Relaxed crystal structures

NiCu2Zn (P4/mmm), relaxed in PBE:
{"group": "P4/mmm", "cell": {"a": 3.598, "c": 3.712}, "sites": [["Ni", "1a", 0, 0, 0], ["Cu", "2e", 0, 0.5, 0.5], ["Zn", "1c", 0.5, 0.5, 0]]}

Ni3ZnN (Pm-3m), relaxed in PBE:
{"group": "Pm-3m", "cell": {"a": 3.765}, "sites": [["Zn", "1a", 0, 0, 0], ["N", "1b", 0.5, 0.5, 0.5], ["Ni", "3c", 0, 0.5, 0.5]]}

Ni5ZnB4 (C2/m), relaxed in PBE:
{"group": "C2/m", "cell": {"a": 9.488, "b": 2.924, "c": 13.984, "beta": 112.87}, "sites": [["Ni", "4i", 0.1434, 0, 0.0087], ["Ni", "4i", 0.0452, 0, 0.1837], ["Ni", "4i", 0.7633, 0, 0.1742], ["Ni", "4i", 0.6715, 0, 0.341], ["Ni", "4i", 0.9543, 0, 0.3638], ["Zn", "4i", 0.3568, 0, 0.4837], ["B", "4i", 0.5298, 0, 0.069], ["B", "4i", 0.3746, 0, 0.1123], ["B", "4i", 0.4398, 0, 0.2526], ["B", "4i", 0.2842, 0, 0.299]]}

Ni5CuB4 (C2/m), relaxed in PBE:
{"group": "C2/m", "cell": {"a": 9.46, "b": 2.92, "c": 13.795, "beta": 112.6}, "sites": [["Ni", "4i", 0.1435, 0, 0.0092], ["Ni", "4i", 0.0446, 0, 0.1856], ["Ni", "4i", 0.7634, 0, 0.1771], ["Ni", "4i", 0.6712, 0, 0.3424], ["Ni", "4i", 0.9565, 0, 0.3676], ["Cu", "4i", 0.3536, 0, 0.4832], ["B", "4i", 0.53, 0, 0.0699], ["B", "4i", 0.3737, 0, 0.1136], ["B", "4i", 0.4405, 0, 0.2558], ["B", "4i", 0.2871, 0, 0.306]]}

Ni6CuB3 (P63mc), relaxed in PBE:
{"group": "P6_3mc", "cell": {"a": 7.044, "c": 4.354}, "sites": [["Ni", "6c", 0.4553, 0.5447, 0.318], ["Ni", "6c", 0.1244, 0.8756, -0.0015], ["Cu", "2b", "1/3", "2/3", 0.8254], ["B", "6c", 0.1857, 0.8143, 0.5701]]}

Ni4CuB4 (Immm), relaxed in PBE:
{"group": "Immm", "cell": {"a": 2.87, "b": 18.081, "c": 2.991}, "sites": [["Cu", "2a", 0, 0, 0], ["Ni", "4g", 0, 0.4109, 0], ["Ni", "4h", 0, 0.2915, 0.5], ["B", "4g", 0, 0.1185, 0], ["B", "4h", 0, 0.1741, 0.5]]}

Ni3ZnC (Pm-3m), relaxed in PBE:
{"group": "Pm-3m", "cell": {"a": 3.771}, "sites": [["Zn", "1a", 0, 0, 0], ["C", "1b", 0.5, 0.5, 0.5], ["Ni", "3c", 0, 0.5, 0.5]]}

Mo3Ni6Cu (Pmmm), relaxed in PBE:
{"group": "Pmmm", "cell": {"a": 2.619, "b": 12.982, "c": 3.632}, "sites": [["Cu", "1a", 0, 0, 0], ["Ni", "2p", 0.5, 0.0988, 0.5], ["Mo", "2m", 0, 0.2028, 0], ["Ni", "2p", 0.5, 0.3027, 0.5], ["Ni", "2m", 0, 0.3986, 0], ["Mo", "1h", 0.5, 0.5, 0.5]]}

Cr8NiZn (P4mm), relaxed in PBE:
{"group": "P4mm", "cell": {"a": 2.895, "c": 14.36}, "sites": [["Ni", "1a", 0, 0, 0], ["Zn", "1b", 0.5, 0.5, 0.0978], ["Cr", "1a", 0, 0, 0.2118], ["Cr", "1b", 0.5, 0.5, 0.3029], ["Cr", "1a", 0, 0, 0.4067], ["Cr", "1b", 0.5, 0.5, 0.5036], ["Cr", "1a", 0, 0, 0.6049], ["Cr", "1b", 0.5, 0.5, 0.7021], ["Cr", "1a", 0, 0, 0.8045], ["Cr", "1b", 0.5, 0.5, 0.8979]]}

Cr8NiZn (P4mm), no spin, relaxed in PBE:
{"group": "P4mm", "cell": {"a": 2.866, "c": 14.283}, "sites": [["Ni", "1a", 0, 0, 0], ["Zn", "1b", 0.5, 0.5, 0.1019], ["Cr", "1a", 0, 0, 0.2157], ["Cr", "1b", 0.5, 0.5, 0.3053], ["Cr", "1a", 0, 0, 0.4091], ["Cr", "1b", 0.5, 0.5, 0.5044], ["Cr", "1a", 0, 0, 0.6072], ["Cr", "1b", 0.5, 0.5, 0.7032], ["Cr", "1a", 0, 0, 0.8056], ["Cr", "1b", 0.5, 0.5, 0.898]]}
